Relaxed surfaces of Th5SrSb3 (I4/mmm)

Miller indices refer to the conventional cell with roughly a = 4.6 Å, c = 52.8 Å. A slab's termination, or an adsorbate's site, needn't be the most stable one. Unless it was free, the lattice is the bulk crystal's, which may come from another functional.

A (001) slab (6 Sb, 2 Sr and 10 Th atoms), relaxed in r2SCAN+rVV10 with the first 10 atoms held:
18
Lattice="4.6216 0 0 0 4.6216 0 0 0 39.1408" pbc="T T F"
Sb 2.311 2.311 13.12
Th 0 0 13.632
Th 2.311 2.311 16.353
Sb 0 0 16.865
Th 2.311 0 19.289
Th 0 2.311 19.289
Sb 0 0 21.698
Th 2.311 2.311 22.175
Sr 0 0 24.924
Sb 2.311 2.311 25.657
Th 0 0 8.033
Sb 2.311 2.311 8.207
Th 2.311 0 10.672
Th 0 2.311 10.672
Th 2.311 0 28.129
Th 0 2.311 28.129
Sb 2.311 2.311 30.592
Sr 0 0 31.341

A (116) slab (24 Sb, 8 Sr and 40 Th atoms), relaxed in r2SCAN+rVV10:
72
Lattice="6.5359 0 0 0 28.0398 0 0 0 26.2391" pbc="T T F"
Sb 0 18.637 7.784
Sb 0 0.169 7.982
Sr 3.268 0.751 7.974
Sb 0 9.46 7.976
Th 3.268 19.003 8.206
Th 3.268 9.844 8.443
Th 1.704 15.915 8.424
Th 4.832 15.915 8.424
Th 1.69 6.685 8.584
Th 4.846 6.685 8.584
Th 1.72 25.375 8.557
Th 4.816 25.375 8.557
Sr 0 21.674 8.905
Sb 3.268 13.007 9.023
Sb 3.268 22.428 9.036
Th 0 3.272 9.233
Sb 3.268 3.778 9.153
Th 0 12.416 9.179
Sb 3.268 17.451 10.89
Th 0 17.9 11.015
Sb 3.268 26.987 10.957
Sb 3.268 8.212 11.071
Th 0 8.764 11.207
Sr 0 27.621 11.262
Th 1.642 14.646 11.517
Th 4.894 14.646 11.517
Th 1.641 5.387 11.619
Th 4.895 5.387 11.619
Th 1.644 24.07 11.58
Th 4.892 24.07 11.58
Sr 3.268 20.514 11.935
Th 3.268 11.351 11.989
Th 3.268 2.193 12.19
Sb 0 21.193 12.207
Sb 0 11.837 12.265
Sb 0 2.614 12.351
Sb 0 16.285 13.888
Sb 0 7.062 13.974
Th 3.268 16.706 14.049
Sb 0 25.746 14.032
Th 3.268 7.548 14.251
Sr 3.268 26.425 14.305
Th 1.641 13.512 14.62
Th 4.895 13.512 14.62
Th 1.642 4.253 14.722
Th 4.894 4.253 14.722
Th 1.644 22.868 14.659
Th 4.892 22.868 14.659
Th 0 10.135 15.032
Sr 0 19.318 14.977
Th 0 0.999 15.224
Sb 3.268 10.687 15.168
Sb 3.268 1.448 15.349
Sb 3.268 19.951 15.282
Th 0 15.627 17.006
Th 0 6.483 17.06
Sb 3.268 15.121 17.086
Sb 3.268 5.892 17.216
Sb 3.268 24.511 17.203
Sr 0 25.265 17.335
Th 1.69 12.214 17.655
Th 4.846 12.214 17.655
Th 1.72 21.564 17.682
Th 4.816 21.564 17.682
Th 1.704 2.984 17.815
Th 4.832 2.984 17.815
Th 3.268 9.055 17.796
Th 3.268 27.935 18.034
Sb 0 9.439 18.263
Sr 3.268 18.148 18.265
Sb 0 18.73 18.257
Sb 0 0.262 18.455

A (101) slab (18 Sb, 6 Sr and 30 Th atoms), relaxed in r2SCAN+rVV10 with the first 20 atoms held:
54
Lattice="4.6216 0 0 -2.3108 26.3715 0 0 0 29.1263" pbc="T T F"
Th 2.311 19.632 12.109
Sb 2.311 23.1 12.414
Th 0 25.562 12.63
Sb 0 1.652 12.847
Th 0 5.12 13.152
Th 2.311 7.994 13.405
Th 0 10.92 13.662
Sb 0 14.14 13.945
Th 2.311 16.555 14.158
Sb 0 18.955 14.369
Sr 0 22.168 14.652
Th 2.311 25.359 14.932
Sr 2.311 2.178 15.213
Sb 2.311 5.392 15.496
Th 0 7.792 15.707
Sb 2.311 10.207 15.919
Th 2.311 13.427 16.202
Th 0 16.352 16.46
Th 2.311 19.227 16.713
Sb 2.311 22.695 17.018
Sb 2.311 24.177 7.665
Th 0 26.319 7.765
Sb 0 2.201 8.265
Th 0 5.519 8.76
Th 2.311 8.383 8.788
Th 0 11.383 9.433
Sb 0 14.601 9.38
Th 2.311 16.974 9.409
Sr 0 22.626 9.697
Sb 0 19.261 9.843
Th 2.311 25.868 10.378
Sr 2.311 2.643 10.647
Sb 2.311 5.853 10.932
Th 0 8.205 11.114
Sb 2.311 10.544 11.397
Th 2.311 13.782 11.595
Th 0 16.725 11.895
Th 0 25.167 17.262
Sb 0 1.283 17.529
Th 0 4.727 17.773
Th 2.311 7.619 17.976
Th 0 10.555 18.266
Sb 0 13.785 18.449
Th 2.311 16.124 18.714
Sb 0 18.485 18.916
Sr 0 21.734 19.379
Th 2.311 24.975 19.375
Sr 2.311 1.828 19.889
Sb 2.311 5.117 20.066
Th 2.311 12.952 20.417
Th 0 7.387 20.46
Sb 2.311 9.749 20.489
Th 0 15.925 21.067
Th 2.311 18.539 21.121

A (1 1 10) slab (24 Sb, 8 Sr and 40 Th atoms), relaxed in r2SCAN+rVV10:
72
Lattice="6.5359 0 0 0 30.9371 0 0 0 25.982" pbc="T T F"
Sb 3.268 5.527 7.94
Sb 0 11.333 7.927
Th 1.694 8.501 7.998
Th 4.841 8.501 7.998
Th 0 5.313 8.069
Th 3.268 11.607 8.468
Sr 3.268 24.942 8.503
Sb 3.268 0.467 8.856
Sb 0 25.697 8.885
Th 1.595 28.56 8.932
Th 4.941 28.56 8.932
Sr 0 1.038 9.034
Sb 0 20.273 9.502
Th 0 13.958 9.722
Sb 3.268 14.553 9.711
Th 1.695 17.495 9.675
Th 4.841 17.495 9.675
Th 3.268 20.495 10.024
Th 3.268 3.354 10.538
Th 1.653 6.615 10.706
Th 4.883 6.615 10.706
Sb 3.268 9.501 10.732
Sb 0 3.731 10.862
Th 0 10.012 10.969
Sr 0 23.077 11.094
Sb 3.268 23.683 11.559
Sb 0 29.639 11.619
Th 1.634 26.679 11.653
Th 4.902 26.679 11.653
Sr 3.268 30.227 12.003
Th 3.268 12.36 12.283
Sb 3.268 18.503 12.41
Th 1.64 15.671 12.47
Th 4.896 15.671 12.47
Sb 0 12.781 12.634
Th 0 18.965 12.559
Sb 0 7.8 13.348
Th 0 1.616 13.423
Th 1.64 4.91 13.512
Th 4.896 4.91 13.512
Sb 3.268 2.079 13.572
Th 3.268 8.221 13.699
Sr 3.268 21.291 13.979
Th 1.634 24.839 14.329
Th 4.902 24.839 14.329
Sb 0 21.879 14.363
Sb 3.268 27.835 14.423
Sr 0 28.441 14.887
Th 0 10.569 15.013
Sb 0 16.851 15.12
Sb 3.268 11.08 15.25
Th 1.653 13.966 15.276
Th 4.883 13.966 15.276
Th 3.268 17.228 15.444
Th 3.268 0.086 15.958
Th 1.695 3.086 16.307
Th 4.841 3.086 16.307
Sb 3.268 6.028 16.27
Th 0 6.623 16.26
Sb 0 0.308 16.48
Sr 0 19.543 16.948
Th 1.595 22.958 17.05
Th 4.941 22.958 17.05
Sb 3.268 20.115 17.126
Sb 0 25.821 17.097
Th 3.268 8.974 17.514
Sr 3.268 26.576 17.479
Th 0 15.269 17.913
Th 1.694 12.08 17.984
Th 4.841 12.08 17.984
Sb 3.268 15.055 18.042
Sb 0 9.249 18.055

A (100) slab (30 Sb, 10 Sr and 50 Th atoms), relaxed in r2SCAN+rVV10:
90
Lattice="4.6216 0 0 0 52.5402 0 0 0 24.8631" pbc="T T F"
Th 2.311 0 7.523
Sb 0 2.325 7.721
Th 2.311 17.328 7.665
Th 2.311 35.212 7.665
Sb 0 50.215 7.721
Th 2.311 8.651 7.754
Sr 0 22.969 7.779
Sr 0 29.571 7.779
Th 2.311 43.889 7.754
Sb 0 14.957 7.854
Sb 0 19.639 7.883
Sb 0 32.901 7.883
Sb 0 37.584 7.854
Th 0 5.818 7.959
Th 2.311 26.27 8.01
Th 0 46.723 7.959
Th 0 11.746 8.18
Th 0 40.794 8.18
Th 0 0 10.123
Sr 2.311 3.112 10.055
Sb 2.311 6.328 10.11
Th 0 8.681 10.095
Th 2.311 14.292 10.115
Th 2.311 20.249 10.115
Sb 2.311 23.74 10.08
Th 0 26.27 10.119
Sb 2.311 28.8 10.08
Th 2.311 32.291 10.115
Th 2.311 38.248 10.115
Th 0 43.859 10.095
Sb 2.311 46.212 10.11
Sr 2.311 49.428 10.055
Sb 2.311 11.031 10.2
Th 0 17.302 10.164
Th 0 35.239 10.164
Sb 2.311 41.509 10.2
Th 2.311 0 12.432
Sb 0 2.442 12.432
Th 0 5.847 12.432
Th 2.311 8.633 12.432
Th 0 11.621 12.432
Sb 0 14.854 12.432
Th 2.311 17.295 12.432
Sb 0 19.747 12.432
Sr 0 23.029 12.432
Th 2.311 26.27 12.432
Sr 0 29.511 12.432
Sb 0 32.793 12.432
Th 2.311 35.245 12.432
Sb 0 37.687 12.432
Th 0 40.919 12.432
Th 2.311 43.907 12.432
Th 0 46.693 12.432
Sb 0 50.098 12.432
Th 0 0 14.74
Sb 2.311 11.031 14.663
Th 2.311 14.292 14.748
Th 0 17.302 14.699
Th 2.311 20.249 14.748
Th 0 26.27 14.744
Th 2.311 32.291 14.748
Th 0 35.239 14.699
Th 2.311 38.248 14.748
Sb 2.311 41.509 14.663
Sr 2.311 3.112 14.808
Sb 2.311 6.328 14.753
Th 0 8.681 14.768
Sb 2.311 23.74 14.783
Sb 2.311 28.8 14.783
Th 0 43.859 14.768
Sb 2.311 46.212 14.753
Sr 2.311 49.428 14.808
Th 0 11.746 16.683
Th 0 40.794 16.683
Th 0 5.818 16.904
Th 2.311 26.27 16.853
Th 0 46.723 16.904
Sb 0 14.957 17.009
Sb 0 19.639 16.98
Sb 0 32.901 16.98
Sb 0 37.584 17.009
Sb 0 2.325 17.142
Th 2.311 8.651 17.109
Sr 0 22.969 17.084
Sr 0 29.571 17.084
Th 2.311 43.889 17.109
Sb 0 50.215 17.142
Th 2.311 17.328 17.199
Th 2.311 35.212 17.199
Th 2.311 0 17.34

A (118) slab (24 Sb, 8 Sr and 40 Th atoms), relaxed in r2SCAN+rVV10 with the first 26 atoms held:
72
Lattice="6.5359 0 0 3.2679 29.3426 0 0 0 27.0564" pbc="T T F"
Sb 6.536 26.364 11.508
Sb 6.536 11.94 11.632
Th 3.268 12.367 11.844
Th 1.634 9.055 12.021
Th 4.902 9.055 12.021
Th 6.536 5.698 12.176
Sb 3.268 6.157 12.404
Sb 6.536 21.364 12.671
Th 4.902 18.424 13.033
Th 8.17 18.424 13.033
Sr 3.268 22.02 12.997
Sr 6.536 14.828 13.069
Sb 3.268 15.484 13.395
Sb 3.268 1.348 13.661
Th 6.536 1.807 13.89
Th 4.902 27.793 14.044
Th 8.17 27.793 14.044
Th 6.536 24.481 14.222
Sb 3.268 24.908 14.434
Sb 3.268 10.484 14.557
Th 6.536 10.911 14.77
Th 1.634 7.599 14.947
Th 4.902 7.599 14.947
Th 3.268 4.242 15.102
Sb 6.536 4.701 15.33
Sb 3.268 19.908 15.597
Sb 3.268 4.317 7.895
Th 1.571 1.494 8.215
Th 4.965 1.494 8.215
Th 6.536 4.642 8.397
Sb 3.268 27.867 8.461
Th 6.536 27.674 8.594
Sb 3.268 13.404 8.691
Th 1.566 10.628 9.06
Th 4.97 10.628 9.06
Th 6.536 13.749 9.136
Th 3.268 7.112 9.424
Sb 6.536 7.682 9.388
Sb 3.268 22.846 9.791
Sr 6.536 23.463 9.944
Sr 3.268 16.292 10.148
Th 4.978 19.996 10.138
Th 8.094 19.996 10.138
Sb 6.536 17.014 10.355
Sb 6.536 2.748 10.831
Th 3.268 3.264 11.035
Th 4.885 29.226 11.105
Th 8.187 29.226 11.105
Th 3.268 25.931 11.249
Th 4.896 16.921 15.946
Th 8.176 16.921 15.946
Sr 3.268 13.358 15.958
Sr 6.536 20.538 16.066
Sb 6.536 13.968 16.324
Th 3.268 0.425 16.655
Sb 3.268 29.19 16.677
Th 3.268 23.179 16.97
Th 4.845 26.249 17.003
Th 8.227 26.249 17.003
Sb 6.536 23.481 17.399
Sb 6.536 8.976 17.562
Th 3.268 9.478 17.563
Th 6.536 2.856 17.768
Th 1.576 6.039 17.895
Th 4.96 6.039 17.895
Sb 3.268 3.207 18.241
Sb 6.536 18.162 18.596
Sr 3.268 18.985 18.825
Th 4.961 15.297 18.873
Th 8.111 15.297 18.873
Sr 6.536 11.834 19.084
Sb 3.268 12.42 19.168

A (103) slab (18 Sb, 6 Sr and 30 Th atoms), relaxed in r2SCAN+rVV10 with the first 27 atoms held:
54
Lattice="4.6216 0 0 -2.3108 27.1694 0 0 0 30.4568" pbc="T T F"
Th 2.311 13.426 12.224
Sr 0 22.303 12.177
Th 0 4.576 12.279
Th 2.311 7.367 13.015
Th 0 16.265 12.973
Th 2.311 25.401 12.994
Th 2.311 19.055 13.71
Sr 2.311 1.328 13.811
Th 0 10.206 13.764
Sb 2.311 4.447 14.634
Sb 0 13.332 14.589
Sb 2.311 22.422 14.598
Th 0 6.777 15.249
Th 2.311 15.676 15.208
Th 0 24.811 15.228
Sb 0 18.005 15.822
Sb 0 0.031 15.859
Sb 2.311 9.121 15.868
Sr 0 21.124 16.645
Th 0 3.397 16.747
Th 2.311 12.246 16.693
Th 0 15.086 17.442
Th 2.311 6.187 17.483
Th 2.311 24.221 17.463
Th 0 9.027 18.233
Th 2.311 17.876 18.178
Sr 2.311 0.149 18.28
Th 0 6.02 8.046
Th 2.311 8.596 8.553
Sr 2.311 2.669 9.196
Th 0 11.418 9.703
Sb 2.311 23.956 10.146
Sb 2.311 5.715 10.24
Sb 0 14.593 10.153
Th 2.311 16.931 10.569
Th 0 25.998 10.58
Th 0 8.001 10.837
Sb 0 1.208 11.23
Sb 0 19.082 11.396
Sb 2.311 10.258 11.5
Sb 0 12.195 18.959
Sb 2.311 3.373 19.059
Sb 2.311 21.157 19.144
Th 2.311 14.46 19.623
Th 0 23.511 19.651
Th 0 5.521 19.884
Sb 0 16.751 20.227
Sb 2.311 7.86 20.302
Sb 2.311 25.812 20.303
Th 2.311 11.032 20.757
Sr 0 19.845 21.297
Th 2.311 23.1 21.748
Th 0 13.85 21.901
Th 2.311 16.416 22.412

A (114) slab (24 Sb, 8 Sr and 40 Th atoms), relaxed in r2SCAN+rVV10 with the first 30 atoms held:
72
Lattice="6.5359 0 0 3.2679 27.0709 0 0 0 28.2567" pbc="T T F"
Th 3.268 4.987 11.822
Sb 6.536 5.45 11.937
Sb 6.536 19.254 12.004
Th 4.902 25.887 11.97
Th 8.17 25.887 11.97
Th 3.268 19.716 12.119
Sr 6.536 22.384 12.783
Th 4.902 16.522 13.008
Th 8.17 16.522 13.008
Sb 3.268 23.095 12.959
Sb 6.536 10.14 13.104
Th 3.268 10.638 13.228
Th 6.536 13.277 13.884
Sb 3.268 13.775 14.008
Th 1.634 7.393 14.104
Th 4.902 7.393 14.104
Sb 6.536 0.82 14.153
Sr 3.268 1.53 14.329
Th 6.536 4.198 14.993
Sb 3.268 4.661 15.108
Th 4.902 25.098 15.142
Th 8.17 25.098 15.142
Sb 3.268 18.465 15.175
Th 6.536 18.927 15.29
Sr 3.268 21.595 15.954
Sb 6.536 22.306 16.131
Th 4.902 15.733 16.179
Th 8.17 15.733 16.179
Sb 3.268 9.351 16.275
Th 6.536 9.849 16.399
Sb 6.536 2.504 7.902
Sr 3.268 3.089 7.893
Th 6.536 5.603 8.828
Sb 3.268 6.223 8.755
Sb 3.268 20.043 8.821
Th 4.993 26.796 8.812
Th 8.079 26.796 8.812
Th 6.536 20.482 9.178
Sr 3.268 23.185 9.614
Sb 6.536 23.932 9.651
Th 4.971 17.409 9.777
Th 8.101 17.409 9.777
Sb 3.268 10.998 9.947
Th 6.536 11.441 10.3
Sb 6.536 14.595 10.742
Th 1.608 8.224 10.827
Th 4.928 8.224 10.827
Th 3.268 14.046 10.884
Sb 3.268 1.635 10.993
Sr 6.536 2.306 11.214
Th 3.268 12.485 17.005
Sb 6.536 13.031 17.091
Th 1.621 6.591 17.273
Th 4.915 6.591 17.273
Sr 6.536 0.682 17.513
Sb 6.536 27.037 17.486
Th 3.268 3.483 18.037
Sb 6.536 3.812 18.311
Th 3.268 18.165 18.328
Th 4.991 24.173 18.322
Th 8.08 24.173 18.322
Sb 6.536 17.657 18.43
Sr 6.536 20.815 19.259
Sb 3.268 21.407 19.254
Th 3.268 9.114 19.382
Th 4.957 14.851 19.367
Th 8.114 14.851 19.367
Sb 6.536 8.568 19.521
Th 6.536 11.741 19.888
Sb 3.268 12.174 20.299
Th 1.501 5.799 20.412
Th 5.035 5.799 20.412

A (102) slab (30 Sb, 10 Sr and 50 Th atoms), relaxed in r2SCAN+rVV10 with the first 44 atoms held:
90
Lattice="4.6216 0 0 0 53.347 0 0 0 29.4881" pbc="T T F"
Th 0 16.768 12.075
Th 0 43.441 12.075
Th 0 5.062 12.362
Sb 0 32.205 12.444
Sb 2.311 45.814 12.492
Th 2.311 19.61 12.575
Th 2.311 7.904 12.862
Th 2.311 34.577 12.862
Sr 2.311 48.991 13.051
Sb 2.311 23.039 13.178
Sb 0 36.965 13.282
Th 0 10.796 13.37
Th 0 25.472 13.606
Th 0 52.146 13.606
Th 0 40.149 13.842
Sb 0 13.98 13.931
Sb 2.311 27.906 14.034
Sr 2.311 1.954 14.161
Th 2.311 16.367 14.351
Th 2.311 43.041 14.351
Th 2.311 31.335 14.637
Sb 2.311 5.131 14.72
Sb 0 18.74 14.768
Th 0 45.883 14.851
Th 0 7.503 15.137
Th 0 34.177 15.137
Sr 0 21.917 15.327
Sb 0 49.312 15.454
Sb 2.311 9.891 15.558
Th 2.311 37.069 15.646
Th 2.311 25.072 15.882
Th 2.311 51.746 15.882
Th 2.311 13.075 16.118
Sb 2.311 40.253 16.206
Sb 0 0.832 16.31
Sr 0 28.227 16.437
Th 0 15.967 16.626
Th 0 42.641 16.626
Th 0 4.261 16.913
Sb 0 31.404 16.996
Sb 2.311 45.013 17.044
Th 2.311 18.809 17.126
Th 2.311 7.103 17.413
Th 2.311 33.777 17.413
Th 0 6.133 8.026
Th 2.311 8.744 8.309
Sb 2.311 24.502 8.541
Th 0 26.623 8.806
Th 0 11.654 9.216
Sr 2.311 2.887 9.449
Sb 0 14.861 9.402
Sb 2.311 28.824 9.493
Th 2.311 17.227 9.628
Sb 2.311 6.016 10.237
Sb 0 19.461 10.266
Th 2.311 32.111 10.261
Sr 0 22.799 10.439
Th 0 8.344 10.635
Th 0 34.943 10.572
Sb 0 50.475 10.892
Sb 2.311 10.647 11.106
Th 2.311 52.545 11.158
Th 2.311 25.965 11.393
Th 2.311 37.88 11.367
Th 2.311 13.854 11.547
Sb 0 1.613 11.619
Sb 2.311 41.074 11.688
Sr 0 29.058 11.898
Sb 2.311 22.156 17.812
Sb 0 36.139 17.801
Sr 2.311 48.2 17.773
Th 0 10.02 17.938
Th 0 51.399 17.982
Th 0 24.539 18.11
Th 0 39.324 18.119
Sb 0 13.227 18.383
Sb 2.311 26.888 18.58
Sr 2.311 1.18 18.745
Th 2.311 15.535 18.854
Th 2.311 42.245 18.932
Th 0 44.84 19.238
Sb 2.311 4.431 19.253
Sb 0 17.865 19.261
Th 0 6.66 19.855
Sb 2.311 9.018 20.084
Sr 0 21.033 20.075
Th 2.311 24.314 20.244
Th 2.311 12.218 20.274
Th 0 15.12 21.177
Th 2.311 17.72 21.467

A (114) slab (24 Sb, 8 Sr and 40 Th atoms), relaxed in r2SCAN+rVV10 with the first 29 atoms held:
72
Lattice="6.5359 0 0 3.2679 27.0709 0 0 0 28.2089" pbc="T T F"
Sb 3.268 12.197 11.885
Th 1.634 5.815 11.982
Th 4.902 5.815 11.982
Sb 3.268 26.313 12.03
Sr 6.536 27.023 12.207
Th 6.536 2.62 12.871
Sb 3.268 3.083 12.986
Th 4.902 23.52 13.019
Th 8.17 23.52 13.019
Sb 3.268 16.887 13.052
Th 6.536 17.35 13.167
Sr 3.268 20.018 13.831
Sb 6.536 20.728 14.008
Th 4.902 14.155 14.056
Th 8.17 14.155 14.056
Sb 3.268 7.773 14.153
Th 6.536 8.271 14.276
Th 3.268 10.91 14.933
Sb 6.536 11.408 15.057
Th 1.634 5.026 15.153
Th 4.902 5.026 15.153
Sb 6.536 25.524 15.201
Sr 3.268 26.234 15.378
Th 3.268 1.831 16.042
Sb 6.536 2.294 16.157
Sb 6.536 16.098 16.224
Th 4.902 22.731 16.19
Th 8.17 22.731 16.19
Th 3.268 16.561 16.339
Sb 3.268 9.349 7.849
Th 6.536 9.83 8.277
Sb 6.536 12.963 8.715
Th 1.577 6.681 8.79
Th 4.959 6.681 8.79
Th 3.268 12.35 8.797
Sb 3.268 0.132 8.906
Sr 6.536 0.726 8.898
Sb 6.536 3.883 9.735
Th 3.268 3.378 9.837
Th 4.812 24.441 9.834
Th 8.26 24.441 9.834
Sb 6.536 17.691 9.873
Th 3.268 18.157 10.212
Sr 6.536 20.825 10.668
Sb 3.268 21.564 10.696
Th 4.876 14.979 10.779
Th 8.196 14.979 10.779
Sb 6.536 8.512 11.07
Th 3.268 9.067 11.143
Th 6.536 11.684 11.778
Sr 6.536 19.232 16.975
Th 1.646 13.367 17.231
Th 4.89 13.367 17.231
Sb 3.268 19.912 17.179
Th 3.268 7.473 17.271
Sb 6.536 6.964 17.429
Th 6.536 10.162 17.916
Sb 3.268 10.543 18.274
Th 1.564 4.137 18.384
Th 4.972 4.137 18.384
Sb 3.268 24.676 18.511
Sr 6.536 25.431 18.548
Th 6.536 1.069 18.982
Sb 3.268 1.504 19.338
Sb 3.268 15.339 19.444
Th 6.536 15.812 19.356
Th 4.816 21.805 19.364
Th 8.256 21.805 19.364
Sr 3.268 18.47 20.319
Sb 6.536 19.067 20.297
Th 1.77 12.58 20.364
Th 4.766 12.58 20.364

A (1 1 12) slab (24 Sb, 8 Sr and 40 Th atoms), relaxed in r2SCAN+rVV10 with the first 22 atoms held:
72
Lattice="6.5359 0 0 3.2679 32.7807 0 0 0 27.0699" pbc="T T F"
Th 3.268 12.373 11.403
Th 6.536 1.618 11.531
Sr 6.536 23.62 11.642
Sr 6.536 14.576 13.048
Th 3.268 3.797 13.158
Th 3.268 25.823 13.286
Sb 6.536 4.208 13.465
Sb 3.268 15.163 13.486
Th 1.634 7.128 13.606
Th 4.902 7.128 13.606
Sb 6.536 26.205 13.572
Sb 3.268 10.036 13.737
Th 4.902 18.12 13.654
Th 8.17 18.12 13.654
Th 4.902 29.113 13.703
Th 8.17 29.113 13.703
Sb 6.536 21.078 13.823
Sb 3.268 32.033 13.844
Th 6.536 10.418 14.022
Th 6.536 32.444 14.15
Sr 3.268 21.665 14.261
Sr 3.268 12.621 15.667
Sr 6.536 18.594 7.873
Sb 3.268 19.269 8.214
Sb 6.536 30.181 8.22
Th 3.268 29.966 8.32
Th 1.699 0.366 8.498
Th 4.836 0.366 8.498
Th 4.838 22.179 8.473
Th 8.233 22.179 8.473
Sb 6.536 3.213 8.647
Sb 6.536 25.041 8.629
Sr 3.268 25.618 8.867
Th 3.268 3.435 9.239
Sr 3.268 16.577 10.345
Th 6.536 27.783 10.624
Th 6.536 5.655 10.698
Sb 3.268 6.257 10.756
Sb 6.536 17.233 10.86
Th 1.71 9.226 10.957
Th 4.826 9.226 10.957
Sb 6.536 12.003 11.043
Th 4.886 20.137 11.047
Th 8.185 20.137 11.047
Sb 3.268 28.149 10.956
Th 4.918 31.048 11.065
Th 8.154 31.048 11.065
Sb 3.268 23.11 11.212
Sb 3.268 1.135 11.298
Th 6.536 1.848 15.71
Th 6.536 24.046 15.754
Sb 3.268 2.313 16.009
Sb 6.536 13.173 16.041
Th 1.641 5.175 16.24
Th 4.895 5.175 16.24
Th 1.66 16.033 16.242
Th 4.876 16.033 16.242
Sb 3.268 24.254 16.223
Th 4.96 27.053 16.337
Th 8.112 27.053 16.337
Sb 6.536 8.101 16.361
Th 3.268 8.235 16.498
Sb 3.268 18.903 16.455
Sb 6.536 30.002 16.536
Th 3.268 30.57 16.61
Sr 6.536 19.657 16.859
Th 3.268 0.023 18.073
Sb 6.536 0.261 18.621
Th 1.701 3.088 18.807
Th 4.835 3.088 18.807
Th 6.536 6.288 18.962
Sb 3.268 6.055 19.077
